Relaxed point defects in BaCu2O2 (I41/amd)

Each is one defect in a periodic cell, named by the atoms that it adds and removes. Nearby atoms may have rearranged, and its site needn't be the most stable one. Unless it was free, the lattice is the bulk crystal's, which may come from another functional.

One O vacancy (Ba10Cu20O19, charge +2), relaxed in r2SCAN:
49
Lattice="0 0 10.0341 -8.594 -2.8647 5.0171 2.8647 -8.594 5.0171" pbc="T T T"
Ba 0.001 -1.515 1.271
Ba -2.858 -1.509 3.823
O -0.014 -1.537 3.938
Cu 0.031 -5.773 5.037
Cu 0.002 -2.955 5.06
Cu -5.754 -2.789 5.082
O 0.033 -4.373 6.205
O -5.741 -4.208 6.223
Ba -2.86 -4.306 6.335
O -2.895 -1.401 6.433
O -2.835 -7.179 6.461
Cu -4.267 -7.219 7.586
Cu -1.377 -7.172 7.564
Cu 1.467 -7.17 7.564
Cu -1.473 -1.387 7.562
O -5.73 -7.239 8.671
O 0.053 -7.178 8.689
O -0.026 -1.381 8.665
Ba -5.718 -4.356 8.823
Ba -0.019 -4.241 8.811
O -2.915 -10.007 8.9
O -2.874 -4.3 8.955
Cu -2.869 -8.573 10.019
Cu -2.862 -5.749 10.06
Cu -2.865 -2.871 10.087
O -2.854 -7.18 11.2
O -2.853 -1.421 11.203
Ba -0.113 -7.173 11.302
Ba -5.723 -7.082 11.306
O -5.724 -10.019 11.397
O 0.006 -4.355 11.439
O -5.739 -4.219 11.458
Cu -1.5 -10.006 12.532
Cu -4.316 -10.029 12.577
Cu 1.428 -4.372 12.568
Cu -4.296 -4.281 12.58
Cu -1.426 -4.327 12.577
Cu -7.189 -4.218 12.557
O -2.897 -10.026 13.698
O -2.862 -4.317 13.711
O 0.032 -7.186 13.917
Ba -2.868 -7.101 13.866
O -5.722 -7.034 13.987
Cu -5.743 -8.849 14.227
Cu -5.694 -11.182 14.251
Cu 0.021 -8.611 15.052
Cu -5.734 -5.593 15.073
Ba -2.736 -10.012 16.32
Ba -5.734 -10.031 18.889

One Ba vacancy (Ba9Cu20O20, charge -2), relaxed in r2SCAN:
49
Lattice="0 0 10.0341 -8.594 -2.8647 5.0171 2.8647 -8.594 5.0171" pbc="T T T"
Ba -0.026 -1.541 1.226
Ba -2.871 -1.442 3.747
O -0.019 -1.432 3.919
Cu -0.115 -5.75 4.961
Cu -0.104 -2.895 5.014
Cu -5.758 -2.808 5.144
O -0.319 -4.338 6.079
O -2.781 -7.081 6.23
Ba -2.959 -4.263 6.263
O -5.784 -4.223 6.316
O -2.87 -1.413 6.391
Cu -4.298 -7.141 7.258
Cu -1.388 -7.125 7.426
Cu 1.488 -7.269 7.541
Cu -1.443 -1.44 7.548
O -5.723 -7.177 8.405
O 0.009 -7.184 8.61
Ba 0.288 -4.32 8.551
O -0.011 -1.53 8.672
O -2.88 -10.024 8.95
O -2.96 -4.295 8.859
Ba -5.719 -9.745 9.005
Ba -5.754 -4.586 8.991
Cu -2.775 -8.564 10.041
Cu -2.766 -5.706 9.995
Cu -2.89 -2.862 9.985
Cu -8.547 -2.912 10.141
O -2.532 -7.122 11.103
O -2.855 -1.436 11.144
O -0.072 -4.368 11.245
Ba 0.102 -7.194 11.284
O -5.684 -10.362 11.466
O -5.771 -3.954 11.457
Cu 1.441 -4.333 12.281
Cu -1.482 -4.349 12.423
Cu -7.207 -4.206 12.537
Cu -4.32 -4.199 12.507
Cu -4.261 -10.131 12.565
Cu -1.43 -9.988 12.571
Ba -3.163 -7.137 13.572
O -2.875 -4.315 13.616
O -2.858 -9.945 13.706
O 0.05 -7.173 13.875
O -5.744 -7.165 14.174
Cu 0.007 -8.616 14.99
Cu -5.708 -8.594 15.314
Cu -5.75 -5.748 15.333
O -5.639 -10.106 16.35
Ba -2.831 -9.929 16.301

One Cu vacancy (Ba10Cu19O20, charge -1), loosely relaxed in r2SCAN:
49
Lattice="0 0 10.0341 -8.594 -2.8647 5.0171 2.8647 -8.594 5.0171" pbc="T T T"
Ba -0.019 -1.406 1.216
O -0.046 -1.698 3.7
Ba -2.744 -1.437 3.762
Cu -0.011 -3.043 4.892
Cu 0.021 -5.788 5.023
Cu -5.714 -2.825 5.05
O 0.026 -4.364 6.164
O -5.71 -4.261 6.175
Ba -2.89 -4.306 6.297
O -2.868 -7.121 6.383
O -2.858 -1.42 6.397
Cu -7.161 -7.16 7.524
Cu -1.451 -7.172 7.536
Cu -4.307 -7.133 7.525
Cu 1.412 -7.144 7.5
Cu -1.456 -1.464 7.559
O -0.002 -7.211 8.648
O 0.004 -1.503 8.639
O -5.732 -7.125 8.677
Ba -5.934 -4.267 8.816
Ba -0.015 -4.309 8.772
O -2.848 -10.019 8.898
O -2.892 -4.297 8.899
Cu -2.832 -8.581 10.024
Cu -2.863 -5.728 10.033
Cu -2.896 -2.876 10.042
O -2.835 -7.159 11.166
O -2.879 -1.438 11.168
Ba 0.206 -7.19 11.258
Ba -5.713 -7.139 11.289
O -5.732 -9.951 11.423
O 0.004 -4.332 11.387
O -5.724 -4.244 11.417
Cu -4.273 -9.988 12.505
Cu -1.432 -10.023 12.542
Cu -4.277 -4.286 12.531
Cu -1.42 -4.326 12.54
Cu -7.139 -4.307 12.562
O -2.872 -10.034 13.667
O -2.859 -4.337 13.682
Ba -2.834 -7.148 13.766
O -0.017 -7.197 13.891
O -5.753 -7.092 13.9
Cu -0.014 -8.634 15.016
Cu -5.748 -5.669 15.042
Cu -5.717 -8.415 15.17
Ba -2.983 -10.022 16.302
O -5.683 -9.761 16.36
Ba -5.71 -10.051 18.842

One interstitial O atom (Ba10Cu20O21, charge -2), loosely relaxed in r2SCAN:
51
Lattice="0 0 10.0341 -8.594 -2.8647 5.0171 2.8647 -8.594 5.0171" pbc="T T T"
Ba 0.09 -1.512 1.34
Ba -2.97 -1.485 3.681
O -0.059 -1.435 3.932
Cu -0.192 -5.697 4.892
Cu -5.785 -2.922 5.01
Cu -0.116 -2.873 5.039
O -0.22 -4.334 6.13
O -5.742 -4.304 6.232
O -2.897 -6.949 6.323
Ba -3.001 -4.266 6.255
O -2.816 -1.43 6.34
Cu 1.475 -7.339 7.534
Cu -4.302 -7.136 7.489
Cu -1.475 -7.085 7.489
Cu -1.47 -1.506 7.568
O -0.006 -7.244 8.572
O -5.7 -7.338 8.654
O -0.077 -1.628 8.74
O -3.012 -10.103 8.848
Ba -0.125 -4.386 8.812
O -2.836 -4.309 8.925
Ba -5.582 -4.488 9.142
Cu -2.746 -8.69 9.958
Cu -2.812 -2.824 10.004
Cu -2.759 -5.83 10.092
O -2.211 -7.38 11.049
O -2.713 -1.344 11.082
Ba 0.263 -7.21 11.224
Ba -6.086 -7.504 11.282
O -4.447 -5.789 11.265
O -5.701 -10.226 11.379
O 0.028 -4.297 11.437
O -6.027 -3.547 11.493
Cu -4.432 -4.093 12.405
Cu -4.244 -10.128 12.485
Cu -1.399 -10.005 12.494
Cu -1.447 -4.27 12.522
Cu -7.295 -4.209 12.577
Ba -3.101 -6.924 13.394
O -2.833 -10.049 13.615
O -2.927 -4.186 13.6
O -0.111 -7.114 13.798
O -5.894 -7.102 13.908
Cu 0.042 -8.543 14.915
Cu -5.619 -11.411 15.019
Cu -5.705 -8.515 15.025
Cu -5.816 -5.725 15.108
O -5.523 -9.947 16.128
Ba -2.747 -9.708 16.173
Cu -7.141 -7.216 17.587
Ba -5.66 -10.132 18.746

One interstitial Ba atom (Ba11Cu20O20, charge +2), loosely relaxed in r2SCAN:
51
Lattice="0 0 10.0341 -8.594 -2.8647 5.0171 2.8647 -8.594 5.0171" pbc="T T T"
Ba -0.062 -1.392 1.279
Cu 1.386 -4.274 2.596
Ba -2.896 -1.36 3.768
O -0.073 -1.396 3.901
Cu -0.054 -5.662 4.948
Cu -5.753 -2.805 4.995
Cu -0.072 -2.848 5.004
O -5.741 -4.277 6.085
O -0.062 -4.274 6.149
O -2.898 -7.239 6.282
Ba -2.924 -4.202 6.326
O -2.902 -1.397 6.455
Cu -0.972 -7.161 6.67
Cu 1.371 -7.108 7.624
Cu -1.475 -1.41 7.594
O -5.611 -7.169 8.513
O -0.236 -7.117 8.515
O -0.025 -1.415 8.693
Ba -2.961 -7.122 8.794
Ba -5.818 -4.286 8.771
Ba -0.101 -4.253 8.831
O -2.91 -9.802 9.102
O -2.969 -4.459 9.086
Cu -2.942 -2.857 9.981
Cu -2.829 -9.057 10.956
Cu -2.834 -5.177 10.952
O -2.889 -1.405 11.097
Ba -5.902 -7.154 11.277
O -2.622 -7.122 11.306
Ba 0.088 -7.12 11.297
O -5.768 -9.96 11.522
O -5.747 -4.336 11.457
O -0.069 -4.236 11.522
Cu -7.177 -4.3 12.596
Cu -4.344 -9.982 12.663
Cu -1.401 -9.997 12.703
Cu -4.373 -4.278 12.662
Cu -1.451 -4.234 12.72
O -2.889 -10.07 13.771
Ba -2.974 -7.102 13.81
O -2.938 -4.184 13.792
O -5.905 -7.139 13.851
O 0.021 -7.11 13.87
Cu -5.767 -8.606 14.942
Cu -5.726 -11.402 15.03
Cu -0.029 -8.582 14.955
Cu -5.808 -5.687 14.966
O -5.656 -9.97 16.163
Ba -2.87 -10.071 16.352
Cu -4.865 -7.176 16.682
Ba -5.743 -10.04 18.852

One interstitial Cu atom (Ba10Cu21O20, charge +1), relaxed in r2SCAN:
51
Lattice="0 0 10.0341 -8.594 -2.8647 5.0171 2.8647 -8.594 5.0171" pbc="T T T"
Ba -0.039 -1.416 1.22
Ba -2.871 -1.428 3.71
O -0.086 -1.431 3.874
Cu 0.006 -5.616 4.992
Cu -5.715 -2.955 4.994
Cu -0.005 -2.824 5.057
O -5.714 -4.339 6.183
O 0.052 -4.245 6.197
O -2.879 -7.156 6.382
Ba -2.833 -4.305 6.372
O -2.846 -1.409 6.356
Cu 1.431 -7.155 7.492
Cu -4.318 -7.142 7.512
Cu -4.263 -1.457 7.513
Cu -1.432 -1.447 7.513
Cu -1.476 -7.144 7.557
O -5.78 -7.177 8.612
O -0.004 -7.156 8.627
O 0.016 -1.462 8.62
O -2.886 -10.168 8.823
Ba -5.875 -4.312 8.767
Ba 0.045 -4.306 8.81
O -3.002 -4.309 8.985
Cu -2.834 -6.101 9.645
Cu -2.843 -2.495 9.605
Cu -2.86 -8.764 9.982
Cu 2.835 -8.581 10.009
Cu -3.556 -4.286 10.951
O -2.801 -7.312 11.07
O -2.82 -1.299 11.052
Ba -5.698 -7.2 11.25
Ba 0.002 -7.174 11.255
O -5.725 -10.016 11.379
O -0.129 -4.258 11.446
O -5.592 -4.281 11.489
Cu -4.288 -10.047 12.504
Cu -7.108 -4.294 12.549
Cu -1.551 -4.289 12.583
Cu 1.323 -4.292 12.566
Cu -4.518 -4.302 13.047
O -2.855 -10.076 13.634
Ba -2.856 -7.165 13.754
O -5.746 -7.157 13.896
O -0.048 -7.013 13.856
O -2.862 -4.322 13.856
Cu -5.726 -8.592 15.026
Cu 0.006 -8.44 14.982
Cu -5.713 -5.743 15.052
O -5.692 -10.021 16.157
Ba -2.841 -9.985 16.257
Ba -5.744 -10.024 18.77

Ba in place of one Cu atom (Ba11Cu19O20, charge +1), loosely relaxed in r2SCAN:
50
Lattice="0 0 10.0341 -8.594 -2.8647 5.0171 2.8647 -8.594 5.0171" pbc="T T T"
Ba 0.058 -1.476 1.236
Cu 1.431 -4.309 2.522
O -0.397 -1.835 3.68
Ba -2.956 -1.492 3.822
Cu -0.049 -3.257 4.732
Cu -5.749 -2.762 5.041
Cu -0.008 -5.899 5.06
O 0.071 -4.437 6.145
Ba -2.733 -4.255 6.195
O -5.636 -4.173 6.179
O -2.759 -7.031 6.432
O -2.908 -1.381 6.495
Cu -4.244 -7.172 7.497
Cu 1.447 -7.173 7.475
Cu -1.354 -7.129 7.609
Cu -4.338 -1.48 7.65
Cu -1.506 -1.438 7.652
O -5.682 -7.192 8.64
O 0.11 -7.303 8.697
Ba -5.417 -4.499 8.729
O -0.008 -1.518 8.681
O -2.962 -9.993 8.85
Ba 0.061 -4.319 8.789
O -2.74 -4.357 8.879
Cu -2.939 -8.588 10.018
Ba -8.163 -2.814 9.994
Cu -2.833 -5.764 10.053
Cu -2.777 -2.944 10.054
O -2.976 -7.186 11.183
O -2.762 -1.503 11.182
Ba -5.785 -7.149 11.264
Ba -0.131 -7.103 11.332
O -5.898 -3.993 11.309
O -5.714 -9.924 11.387
O -0.024 -4.283 11.42
Cu -4.196 -10.057 12.376
Cu -4.402 -4.23 12.377
Cu -1.521 -4.31 12.488
Cu -7.125 -4.239 12.652
O -3.015 -4.391 13.567
O -2.979 -10.25 13.741
Ba -2.947 -7.12 13.794
O -0.087 -7.279 13.917
O -5.705 -6.986 13.902
Cu 0.056 -8.725 14.991
Cu -5.689 -5.548 15.02
Cu -5.805 -8.177 15.301
Ba -2.563 -9.786 16.341
O -6.095 -9.573 16.402
Ba -5.743 -10.031 18.843

Cu in place of one Ba atom (Ba9Cu21O20, charge -1), relaxed in r2SCAN:
50
Lattice="0 0 10.0341 -8.594 -2.8647 5.0171 2.8647 -8.594 5.0171" pbc="T T T"
Ba -0.015 -1.576 1.278
Ba -2.94 -1.387 3.737
O -0.171 -1.308 3.923
Cu -0.185 -5.922 5.002
Cu -0.101 -2.702 5.09
Cu -5.757 -2.787 5.171
O 0.043 -4.339 5.985
Ba -2.896 -4.267 6.213
O -2.849 -7.024 6.329
O -5.688 -4.211 6.324
O -2.848 -1.452 6.383
Cu 1.46 -7.23 7.515
Cu -4.222 -7.107 7.549
Cu -1.416 -7.049 7.474
Cu -4.282 -1.452 7.538
Cu -1.411 -1.473 7.516
O -5.708 -7.207 8.649
O 0.007 -7.116 8.619
Ba 0.269 -4.301 8.608
O 0.014 -1.492 8.661
O -2.923 -4.293 8.808
O -2.965 -10.034 8.942
Ba -5.699 -4.355 8.96
Cu -2.787 -5.735 9.917
Cu -2.853 -8.546 9.998
Cu -6.959 -7.21 9.996
Cu -2.844 -2.909 9.991
O -2.559 -7.119 11.066
O -2.785 -1.503 11.163
Ba 0.074 -7.19 11.302
O 0.024 -4.376 11.318
O -5.706 -10.381 11.462
O -5.735 -3.894 11.462
Cu -4.273 -10.163 12.546
Cu -1.415 -4.346 12.466
Cu -7.179 -4.204 12.509
Cu -4.286 -4.179 12.505
Ba -3.196 -7.167 13.529
O -2.838 -4.329 13.611
O -2.858 -10.033 13.689
O -0.311 -7.306 13.873
O -5.775 -7.13 14.198
Cu -0.066 -8.722 14.982
Cu -5.719 -11.404 15.154
Cu -5.732 -5.729 15.35
Cu -5.719 -8.528 15.354
Ba -2.838 -9.857 16.299
O -5.623 -10.038 16.365
Cu -7.063 -7.206 17.386
Ba -5.711 -10.019 18.985
